Relaxed structures from a DFT study of the ligand transfer Cl* + HCOOH → HCOO* + HCl, which hands HCOO to a top Co atom (originally bonded to 5 Cl) on CoCl2(10-14)

They can include metastable forms and reference structures, such as a clean host or a free molecule. Learned potentials proposed many of the starting structures, and made any amorphous part.

A slab (CCl48Co24H2O2, net moment 72 μB), relaxed in r2SCAN+rVV10 with the first 18 atoms held:
77
Lattice="12.6963 0 0 4.9352 11.6979 0 0 0 25" pbc="T T F"
Cl 12.586 0.162 6.004
Cl 2.826 2.115 6
Cl 5.766 4.064 6.002
Cl 8.706 6.013 6.003
Cl 11.646 7.96 6.004
Cl 14.584 9.909 6.005
Cl 7.898 0.851 6.411
Cl 10.836 2.801 6.411
Cl 13.774 4.753 6.413
Cl 4.016 6.702 6.414
Cl 6.955 8.65 6.414
Cl 9.894 10.598 6.411
Co 10.335 0.365 6.519
Co 13.272 2.317 6.518
Co 3.514 4.268 6.518
Co 6.454 6.216 6.52
Co 9.395 8.165 6.52
Co 12.332 10.114 6.519
Co 7.792 1.005 8.823
Co 10.726 2.968 8.822
Co 13.666 4.911 8.832
Co 3.909 6.866 8.821
Co 6.854 8.807 8.826
Co 9.793 10.752 8.828
Cl 10.194 0.578 8.853
Cl 5.41 1.405 8.876
Cl 13.13 2.531 8.854
Cl 8.344 3.358 8.873
Cl 3.372 4.482 8.854
Cl 11.29 5.324 8.898
Cl 6.315 6.429 8.854
Cl 14.214 7.262 8.892
Cl 9.26 8.372 8.859
Cl 4.472 9.216 8.877
Cl 12.193 10.317 8.858
Cl 7.413 11.157 8.878
Cl 7.725 1.096 11.27
Co 5.346 1.497 11.322
Cl 2.945 1.938 11.298
Cl 10.659 3.044 11.26
Co 8.277 3.446 11.319
Cl 5.867 3.879 11.29
Cl 13.609 4.993 11.281
Co 11.212 5.403 11.346
Cl 8.805 5.824 11.286
Cl 3.867 6.955 11.258
Co 14.171 7.353 11.329
Cl 6.791 8.906 11.274
Co 4.413 9.31 11.32
Cl 14.71 9.738 11.292
Cl 9.729 10.849 11.275
Co 7.353 11.252 11.324
Cl 4.952 11.696 11.292
Cl 11.787 7.757 11.491
Co 12.597 0.244 13.626
Co 2.834 2.158 13.635
Co 5.755 4.115 13.624
Co 8.675 6.063 13.616
Co 14.627 10.025 13.613
Cl 5.238 1.664 13.741
Cl 8.147 3.599 13.732
Cl 14.233 7.494 13.727
Cl 4.325 9.505 13.746
Cl 7.246 11.424 13.742
Cl 11.056 5.428 13.753
Co 11.709 7.902 13.944
Cl 10.356 0.487 14.122
Cl 6.425 6.267 14.142
Cl 9.373 8.192 14.1
Cl 13.289 2.394 14.164
Cl 3.503 4.317 14.169
Cl 12.412 10.147 14.162
H 13.609 5.849 15.247
O 11.957 7.433 15.925
O 13.4 5.712 16.194
C 12.523 6.591 16.603
H 12.325 6.498 17.674

A slab (CCl48Co24H2O2, net moment 72 μB), relaxed in r2SCAN+rVV10 with the first 18 atoms held:
77
Lattice="12.6963 0 0 4.9352 11.6979 0 0 0 25" pbc="T T F"
Cl 12.586 0.162 6.004
Cl 2.826 2.115 6
Cl 5.766 4.064 6.002
Cl 8.706 6.013 6.003
Cl 11.646 7.96 6.004
Cl 14.584 9.909 6.005
Cl 7.898 0.851 6.411
Cl 10.836 2.801 6.411
Cl 13.774 4.753 6.413
Cl 4.016 6.702 6.414
Cl 6.955 8.65 6.414
Cl 9.894 10.598 6.411
Co 10.335 0.365 6.519
Co 13.272 2.317 6.518
Co 3.514 4.268 6.518
Co 6.454 6.216 6.52
Co 9.395 8.165 6.52
Co 12.332 10.114 6.519
Co 7.787 1.015 8.829
Co 10.729 2.968 8.821
Co 13.671 4.914 8.824
Co 3.916 6.854 8.832
Co 6.847 8.809 8.824
Co 9.785 10.765 8.824
Cl 10.19 0.583 8.854
Cl 5.412 1.423 8.898
Cl 13.132 2.533 8.853
Cl 8.338 3.366 8.889
Cl 3.38 4.475 8.86
Cl 11.291 5.319 8.872
Cl 6.315 6.42 8.861
Cl 14.232 7.262 8.88
Cl 9.251 8.38 8.855
Cl 4.466 9.207 8.879
Cl 12.189 10.332 8.854
Cl 7.402 11.16 8.872
Cl 7.738 1.098 11.28
Cl 2.93 1.931 11.289
Cl 10.679 3.064 11.256
Co 8.286 3.468 11.322
Cl 13.608 5.01 11.275
Co 11.23 5.416 11.32
Cl 8.831 5.849 11.296
Cl 3.849 6.956 11.281
Co 14.169 7.357 11.329
Cl 11.768 7.802 11.294
Cl 6.78 8.903 11.273
Co 4.4 9.305 11.326
Cl 14.695 9.743 11.297
Cl 9.717 10.845 11.261
Co 7.333 11.253 11.318
Cl 17.621 11.688 11.294
Co 5.34 1.5 11.351
Cl 5.907 3.859 11.487
Co 12.556 0.208 13.631
Co 2.789 2.147 13.622
Co 8.729 6.108 13.625
Co 11.643 8.034 13.63
Co 14.564 9.966 13.63
Cl 8.35 3.605 13.731
Cl 11.141 5.605 13.744
Cl 14.057 7.535 13.748
Cl 4.285 9.477 13.747
Cl 7.204 11.399 13.733
Cl 5.184 1.53 13.752
Co 5.818 3.998 13.947
Cl 3.488 4.279 14.11
Cl 9.399 8.264 14.143
Cl 10.297 0.426 14.162
Cl 13.235 2.355 14.157
Cl 6.509 6.245 14.163
Cl 12.323 10.191 14.164
H 7.748 1.948 15.252
O 6.075 3.516 15.927
O 7.532 1.806 16.197
C 6.644 2.675 16.604
H 6.442 2.576 17.674

A slab (CCl48Co24H2O2, net moment 72 μB), relaxed in r2SCAN+rVV10 with the first 18 atoms held:
77
Lattice="12.6963 0 0 4.9352 11.6979 0 0 0 25" pbc="T T F"
Cl 12.586 0.162 6.004
Cl 2.826 2.115 6
Cl 5.766 4.064 6.002
Cl 8.706 6.013 6.003
Cl 11.646 7.96 6.004
Cl 14.584 9.909 6.005
Cl 7.898 0.851 6.411
Cl 10.836 2.801 6.411
Cl 13.774 4.753 6.413
Cl 4.016 6.702 6.414
Cl 6.955 8.65 6.414
Cl 9.894 10.598 6.411
Co 10.335 0.365 6.519
Co 13.272 2.317 6.518
Co 3.514 4.268 6.518
Co 6.454 6.216 6.52
Co 9.395 8.165 6.52
Co 12.332 10.114 6.519
Co 7.791 1.006 8.822
Co 10.728 2.966 8.823
Co 13.665 4.916 8.834
Co 3.907 6.864 8.824
Co 6.854 8.807 8.824
Co 9.793 10.751 8.827
Cl 10.194 0.579 8.853
Cl 5.408 1.405 8.876
Cl 13.132 2.533 8.854
Cl 8.343 3.358 8.872
Cl 3.372 4.482 8.854
Cl 11.288 5.322 8.898
Cl 6.315 6.427 8.854
Cl 14.214 7.263 8.898
Cl 9.26 8.371 8.858
Cl 4.471 9.213 8.875
Cl 12.193 10.318 8.857
Cl 7.411 11.156 8.877
Cl 7.726 1.098 11.269
Co 5.346 1.494 11.323
Cl 2.943 1.938 11.301
Cl 10.659 3.042 11.262
Co 8.275 3.447 11.316
Cl 5.866 3.878 11.295
Cl 13.608 5.002 11.288
Co 11.215 5.4 11.345
Cl 8.804 5.822 11.291
Cl 3.865 6.956 11.263
Co 14.171 7.359 11.346
Cl 6.793 8.903 11.271
Co 4.417 9.308 11.32
Cl 14.717 9.742 11.291
Cl 9.728 10.848 11.274
Co 7.352 11.251 11.322
Cl 4.953 11.695 11.296
Cl 11.774 7.763 11.473
Co 12.571 0.204 13.632
Co 2.809 2.139 13.637
Co 5.732 4.089 13.632
Co 8.651 6.041 13.621
Co 14.575 9.967 13.62
Cl 5.236 1.653 13.741
Cl 8.146 3.591 13.735
Cl 14.201 7.521 13.747
Cl 4.331 9.485 13.741
Cl 7.247 11.413 13.741
Cl 11.056 5.44 13.751
Co 11.675 7.904 13.899
Cl 10.325 0.424 14.146
Cl 9.339 8.167 14.134
Cl 12.349 10.154 14.139
Cl 13.26 2.355 14.181
Cl 3.482 4.291 14.177
Cl 6.401 6.24 14.155
H 13.053 5.754 15.848
O 11.975 7.492 15.928
C 12.596 6.567 16.417
O 12.791 6.444 17.714
H 12.37 7.199 18.156

A slab (CCl47Co24HO2, net moment 72 μB), relaxed in r2SCAN+rVV10 with the first 18 atoms held:
75
Lattice="12.6963 0 0 4.9352 11.6979 0 0 0 25" pbc="T T F"
Cl 12.586 0.162 6.004
Cl 2.826 2.115 6
Cl 5.766 4.064 6.002
Cl 8.706 6.013 6.003
Cl 11.646 7.96 6.004
Cl 14.584 9.909 6.005
Cl 7.898 0.851 6.411
Cl 10.836 2.801 6.411
Cl 13.774 4.753 6.413
Cl 4.016 6.702 6.414
Cl 6.955 8.65 6.414
Cl 9.894 10.598 6.411
Co 10.335 0.365 6.519
Co 13.272 2.317 6.518
Co 3.514 4.268 6.518
Co 6.454 6.216 6.52
Co 9.395 8.165 6.52
Co 12.332 10.114 6.519
Co 7.801 0.998 8.819
Co 10.739 2.946 8.82
Co 13.672 4.916 8.822
Co 3.905 6.875 8.835
Co 6.839 8.82 8.834
Co 9.782 10.758 8.82
Cl 10.205 0.564 8.857
Cl 5.421 1.406 8.868
Cl 13.14 2.524 8.855
Cl 8.357 3.35 8.866
Cl 3.377 4.486 8.854
Cl 11.288 5.298 8.87
Cl 6.307 6.438 8.858
Cl 14.224 7.274 8.896
Cl 9.245 8.378 8.854
Cl 4.457 9.228 8.917
Cl 12.193 10.319 8.855
Cl 7.396 11.166 8.894
Cl 7.744 1.095 11.267
Co 5.367 1.493 11.312
Cl 2.975 1.924 11.275
Cl 10.672 3.036 11.268
Co 8.29 3.449 11.303
Cl 5.897 3.879 11.283
Cl 13.611 4.994 11.262
Co 11.228 5.381 11.312
Cl 8.824 5.82 11.283
Cl 3.837 6.952 11.283
Co 14.162 7.349 11.348
Cl 11.76 7.752 11.276
Cl 6.793 8.913 11.281
Cl 9.734 10.845 11.26
Co 7.35 11.252 11.346
Cl 12.694 0.011 11.428
Co 4.403 9.311 11.378
Cl 14.686 9.754 11.429
Co 2.89 2.192 13.601
Co 5.776 4.099 13.62
Co 8.673 6.019 13.622
Co 11.554 7.937 13.602
Cl 5.281 1.669 13.735
Cl 8.199 3.584 13.732
Cl 11.1 5.525 13.734
Cl 4.314 9.45 13.728
Co 0.102 0.223 13.792
Cl 14.015 7.403 13.787
Co 14.446 9.735 13.793
Cl 7.354 11.408 13.785
Cl 13.351 2.482 13.985
Cl 12.152 10.113 13.975
Cl 3.546 4.343 14.133
Cl 6.44 6.243 14.146
Cl 9.318 8.166 14.139
O 11.726 0.305 15.38
O 14.795 10.746 15.386
C 15.669 11.464 15.924
H 15.535 11.668 16.996

A slab (CCl47Co24HO2, net moment 72 μB), relaxed in r2SCAN+rVV10 with the first 18 atoms held:
75
Lattice="12.6963 0 0 4.9352 11.6979 0 0 0 27.5" pbc="T T F"
Cl 12.586 0.162 6.004
Cl 2.826 2.115 6
Cl 5.766 4.064 6.002
Cl 8.706 6.013 6.003
Cl 11.646 7.96 6.004
Cl 14.584 9.909 6.005
Cl 7.898 0.851 6.411
Cl 10.836 2.801 6.411
Cl 13.774 4.753 6.413
Cl 4.016 6.702 6.414
Cl 6.955 8.65 6.414
Cl 9.894 10.598 6.411
Co 10.335 0.365 6.519
Co 13.272 2.317 6.518
Co 3.514 4.268 6.518
Co 6.454 6.216 6.52
Co 9.395 8.165 6.52
Co 12.332 10.114 6.519
Co 7.799 1.003 8.822
Co 10.734 2.945 8.821
Co 13.665 4.918 8.821
Cl 9.25 8.378 8.848
Co 6.843 8.819 8.823
Co 9.795 10.759 8.819
Cl 10.2 0.563 8.858
Cl 5.421 1.411 8.867
Cl 13.137 2.527 8.85
Cl 8.352 3.351 8.87
Cl 3.372 4.488 8.858
Cl 11.279 5.298 8.857
Cl 6.302 6.433 8.86
Co 3.905 6.864 8.856
Cl 14.234 7.276 8.92
Cl 4.453 9.207 8.927
Cl 12.203 10.322 8.855
Cl 7.413 11.166 8.864
Cl 11.717 7.772 11.215
Cl 0.041 0.017 11.291
Cl 7.739 1.097 11.273
Co 5.362 1.511 11.313
Cl 2.971 1.96 11.277
Cl 10.664 3.04 11.268
Co 8.286 3.445 11.315
Cl 5.89 3.892 11.283
Cl 13.579 4.976 11.259
Co 11.206 5.388 11.298
Cl 8.808 5.823 11.275
Cl 3.817 6.957 11.342
Cl 6.828 8.911 11.255
Cl 9.746 10.86 11.259
Co 7.367 11.271 11.309
Co 14.111 7.333 11.378
Co 4.451 9.309 11.383
Cl 14.725 9.696 11.504
O 13.635 7.261 13.397
Co 11.519 7.921 13.527
Co 12.611 0.204 13.638
Co 2.818 2.148 13.616
Co 5.738 4.093 13.62
Co 8.63 6.033 13.61
Cl 5.267 1.683 13.733
Cl 8.174 3.612 13.736
Cl 11.07 5.538 13.73
Cl 4.533 9.534 13.745
Cl 7.328 11.453 13.72
Co 14.574 9.975 13.829
Cl 3.481 4.311 14.133
Cl 6.389 6.245 14.137
Cl 9.295 8.193 14.085
Cl 12.269 10.003 14.149
Cl 10.37 0.399 14.249
Cl 13.272 2.362 14.153
C 14.301 7.319 14.496
O 14.825 8.351 14.939
H 14.385 6.395 15.081

A slab (CCl47Co24HO2, net moment 72 μB), relaxed in r2SCAN+rVV10 with the first 18 atoms held:
75
Lattice="12.6963 0 0 4.9352 11.6979 0 0 0 27.5" pbc="T T F"
Cl 12.586 0.162 6.004
Cl 2.826 2.115 6
Cl 5.766 4.064 6.002
Cl 8.706 6.013 6.003
Cl 11.646 7.96 6.004
Cl 14.584 9.909 6.005
Cl 7.898 0.851 6.411
Cl 10.836 2.801 6.411
Cl 13.774 4.753 6.413
Cl 4.016 6.702 6.414
Cl 6.955 8.65 6.414
Cl 9.894 10.598 6.411
Co 10.335 0.365 6.519
Co 13.272 2.317 6.518
Co 3.514 4.268 6.518
Co 6.454 6.216 6.52
Co 9.395 8.165 6.52
Co 12.332 10.114 6.519
Co 7.795 1.007 8.824
Co 10.73 2.96 8.823
Co 13.666 4.911 8.821
Co 3.91 6.863 8.822
Co 6.851 8.811 8.835
Co 9.782 10.759 8.829
Cl 10.199 0.576 8.856
Cl 5.414 1.405 8.881
Cl 13.133 2.527 8.856
Cl 8.346 3.357 8.874
Cl 3.374 4.48 8.853
Cl 11.283 5.312 8.878
Cl 6.315 6.43 8.856
Cl 14.22 7.265 8.867
Cl 9.254 8.377 8.857
Cl 4.473 9.213 8.89
Cl 12.189 10.324 8.855
Cl 7.401 11.155 8.901
Cl 7.738 1.098 11.274
Co 5.357 1.501 11.331
Cl 2.966 1.936 11.272
Cl 10.664 3.055 11.267
Co 8.29 3.455 11.32
Cl 5.896 3.891 11.293
Cl 13.603 5.013 11.264
Co 11.223 5.403 11.325
Cl 8.824 5.84 11.301
Cl 3.837 6.943 11.262
Co 14.159 7.358 11.306
Cl 11.759 7.795 11.304
Cl 6.797 8.9 11.291
Co 4.416 9.295 11.34
Cl 14.703 9.746 11.294
Cl 9.726 10.849 11.285
Co 7.343 11.255 11.367
Cl 4.946 11.664 11.385
Co 2.699 2.166 13.584
Co 5.694 4.065 13.628
Co 8.649 6.022 13.636
Co 11.569 7.971 13.638
Co 14.489 9.857 13.614
Cl 5.243 1.675 13.734
Cl 8.195 3.596 13.737
Cl 11.111 5.566 13.745
Cl 14.036 7.489 13.739
Cl 4.284 9.35 13.742
Co 12.571 0.067 13.791
Cl 7.26 11.456 13.806
Cl 13.143 2.399 13.905
Cl 3.443 4.285 14.137
Cl 9.323 8.184 14.149
O 15.257 11.657 14.099
Cl 6.401 6.203 14.162
Cl 12.275 10.128 14.183
C 10.604 0.164 15.342
O 11.781 0.3 15.698
H 9.782 0.214 16.069

A slab (CCl47Co24HO2, net moment 72 μB), relaxed in r2SCAN+rVV10 with the first 18 atoms held:
75
Lattice="12.6963 0 0 4.9352 11.6979 0 0 0 27.5" pbc="T T F"
Cl 12.586 0.162 6.004
Cl 2.826 2.115 6
Cl 5.766 4.064 6.002
Cl 8.706 6.013 6.003
Cl 11.646 7.96 6.004
Cl 14.584 9.909 6.005
Cl 7.898 0.851 6.411
Cl 10.836 2.801 6.411
Cl 13.774 4.753 6.413
Cl 4.016 6.702 6.414
Cl 6.955 8.65 6.414
Cl 9.894 10.598 6.411
Co 10.335 0.365 6.519
Co 13.272 2.317 6.518
Co 3.514 4.268 6.518
Co 6.454 6.216 6.52
Co 9.395 8.165 6.52
Co 12.332 10.114 6.519
Co 7.792 1.016 8.82
Cl 13.122 2.5 8.848
Co 10.729 2.961 8.835
Cl 3.382 4.466 8.846
Co 13.662 4.887 8.815
Cl 6.344 6.426 8.848
Co 3.937 6.86 8.815
Co 6.849 8.815 8.834
Co 9.784 10.764 8.818
Cl 10.191 0.572 8.86
Cl 5.41 1.421 8.877
Cl 8.356 3.372 8.892
Cl 11.286 5.311 8.921
Cl 14.243 7.242 8.93
Cl 9.259 8.379 8.859
Cl 4.472 9.215 8.929
Cl 12.192 10.325 8.859
Cl 7.396 11.164 8.888
Cl 13.608 4.877 11.232
Cl 3.969 6.904 11.23
Cl 7.732 1.113 11.259
Co 5.348 1.513 11.321
Cl 2.942 1.943 11.33
Cl 10.668 3.039 11.297
Co 8.298 3.465 11.341
Cl 5.896 3.897 11.33
Cl 6.813 8.9 11.294
Cl 9.716 10.861 11.25
Co 7.336 11.257 11.336
Co 11.258 5.376 11.403
Cl 8.864 5.848 11.356
Co 14.267 7.204 11.359
Co 4.438 9.259 11.421
Cl 4.924 11.657 11.358
Cl 11.876 7.743 11.457
Cl 14.701 9.614 11.475
O 14.581 6.743 13.277
Co 12.519 0.102 13.699
Cl 5.249 1.661 13.726
Co 2.78 2.091 13.675
Co 5.757 4.066 13.676
Co 8.729 6.028 13.696
Co 11.56 8.296 13.715
Co 14.2 10.101 13.705
Cl 8.214 3.592 13.758
Cl 11.165 5.625 13.821
Cl 4.291 9.429 13.827
Cl 7.264 11.378 13.753
Cl 11.961 10.558 13.891
Cl 10.251 0.388 14.214
Cl 13.22 2.259 14.214
Cl 6.462 6.209 14.207
Cl 9.327 8.223 14.203
Cl 3.511 4.21 14.294
C 14.256 7.231 14.351
O 13.523 8.295 14.466
H 14.592 6.754 15.281

A slab (CCl47Co24HO2, net moment 72 μB), relaxed in r2SCAN+rVV10 with the first 18 atoms held:
75
Lattice="12.6963 0 0 4.9352 11.6979 0 0 0 27.5" pbc="T T F"
Cl 12.586 0.162 6.004
Cl 2.826 2.115 6
Cl 5.766 4.064 6.002
Cl 8.706 6.013 6.003
Cl 11.646 7.96 6.004
Cl 14.584 9.909 6.005
Cl 7.898 0.851 6.411
Cl 10.836 2.801 6.411
Cl 13.774 4.753 6.413
Cl 4.016 6.702 6.414
Cl 6.955 8.65 6.414
Cl 9.894 10.598 6.411
Co 10.335 0.365 6.519
Co 13.272 2.317 6.518
Co 3.514 4.268 6.518
Co 6.454 6.216 6.52
Co 9.395 8.165 6.52
Co 12.332 10.114 6.519
Co 7.792 1.012 8.822
Co 10.733 2.955 8.825
Co 13.67 4.916 8.83
Co 3.91 6.856 8.837
Co 6.846 8.813 8.821
Co 9.789 10.76 8.822
Cl 10.194 0.572 8.855
Cl 5.41 1.414 8.879
Cl 13.137 2.529 8.855
Cl 8.352 3.36 8.874
Cl 3.375 4.476 8.857
Cl 11.29 5.305 8.882
Cl 6.311 6.427 8.857
Cl 14.232 7.263 8.9
Cl 9.252 8.38 8.853
Cl 4.462 9.204 8.889
Cl 12.194 10.329 8.856
Cl 7.405 11.168 8.868
Cl 7.732 1.107 11.267
Co 5.353 1.502 11.329
Cl 2.942 1.944 11.306
Cl 10.668 3.044 11.274
Co 8.285 3.454 11.32
Cl 5.881 3.884 11.303
Cl 13.61 5.002 11.285
Co 11.225 5.394 11.331
Cl 8.814 5.828 11.295
Cl 3.845 6.943 11.292
Cl 11.756 7.767 11.273
Cl 6.799 8.91 11.261
Co 4.408 9.293 11.336
Cl 9.72 10.86 11.265
Co 7.341 11.26 11.306
Cl 17.625 11.686 11.292
Co 14.16 7.357 11.365
Cl 14.715 9.723 11.385
Co 12.665 0.234 13.61
Co 2.843 2.182 13.64
Co 5.78 4.111 13.64
Co 8.729 6.08 13.629
Co 11.645 8.093 13.588
Cl 5.247 1.669 13.748
Cl 8.195 3.593 13.739
Cl 11.11 5.569 13.736
Cl 4.407 9.434 13.737
Cl 7.268 11.426 13.739
Cl 14.014 7.506 13.804
Co 14.675 9.886 13.792
Cl 12.31 10.26 13.905
O 10.711 0.218 14.101
Cl 9.4 8.241 14.132
Cl 13.277 2.379 14.182
Cl 3.526 4.329 14.153
Cl 6.482 6.255 14.162
C 10.41 0.039 15.344
O 14.766 10.704 15.7
H 10.682 0.816 16.071
